Relaxed crystal structures

BiSc6Se5 (C2/m), relaxed in r2SCAN:
{"group": "C2/m", "cell": {"a": 6.793, "b": 11.778, "c": 6.828, "beta": 109.52}, "sites": [["Bi", "2a", 0, 0, 0], ["Sc", "4i", 0.2628, 0, 0.7393], ["Sc", "8j", 0.2362, 0.3267, 0.735], ["Se", "2d", 0, 0.5, 0.5], ["Se", "4g", 0, 0.3319, 0], ["Se", "4h", 0, 0.161, 0.5]]}

Sc3IrSi3 (Pnma), relaxed in r2SCAN:
{"group": "Pnma", "cell": {"a": 11.626, "b": 4.036, "c": 10.161}, "sites": [["Sc", "4c", 0.02, 0.25, 0.1223], ["Sc", "4c", 0.1023, 0.25, 0.419], ["Sc", "4c", 0.2996, 0.25, 0.158], ["Ir", "4c", 0.177, 0.25, 0.8887], ["Si", "4c", 0.0453, 0.25, 0.6936], ["Si", "4c", 0.3217, 0.25, 0.5125], ["Si", "4c", 0.3417, 0.25, 0.7487]]}

Sc5Rh2In4 (Pbam), relaxed in r2SCAN:
{"group": "Pbam", "cell": {"a": 7.665, "b": 17.56, "c": 3.345}, "sites": [["Sc", "2a", 0, 0, 0], ["Sc", "4g", 0.1241, 0.4138, 0], ["Sc", "4g", 0.2436, 0.7212, 0], ["Rh", "4h", 0.0381, 0.306, 0.5], ["In", "4h", 0.0678, 0.8504, 0.5], ["In", "4h", 0.2033, 0.5672, 0.5]]}

Sc2Ni2Sn (P4/mbm), relaxed in r2SCAN:
{"group": "P4/mbm", "cell": {"a": 7.08, "c": 3.356}, "sites": [["Sc", "4g", 0.1693, 0.6693, 0], ["Ni", "4h", 0.3762, 0.8762, 0.5], ["Sn", "2b", 0, 0, 0.5]]}

ScPtIn (P-62m), relaxed in r2SCAN:
{"group": "P-62m", "cell": {"a": 7.562, "c": 3.527}, "sites": [["Sc", "3f", 0.3994, 0, 0], ["Pt", "1a", 0, 0, 0], ["Pt", "2d", "1/3", "2/3", 0.5], ["In", "3g", 0.7274, 0, 0.5]]}

Sc3Ni4Ge4 (Immm), relaxed in r2SCAN:
{"group": "Immm", "cell": {"a": 3.89, "b": 6.574, "c": 12.84}, "sites": [["Sc", "2a", 0, 0, 0], ["Sc", "4j", 0.5, 0, 0.373], ["Ni", "8l", 0, 0.3033, 0.3219], ["Ge", "4h", 0, 0.1954, 0.5], ["Ge", "4i", 0, 0, 0.2187]]}

Sc2Pt3Si2 (Pbam), relaxed in r2SCAN:
{"group": "Pbam", "cell": {"a": 6.378, "b": 8.686, "c": 4.051}, "sites": [["Sc", "4g", 0.1087, 0.3305, 0], ["Pt", "2a", 0, 0, 0], ["Pt", "4h", 0.1911, 0.588, 0.5], ["Si", "4h", 0.0744, 0.8508, 0.5]]}
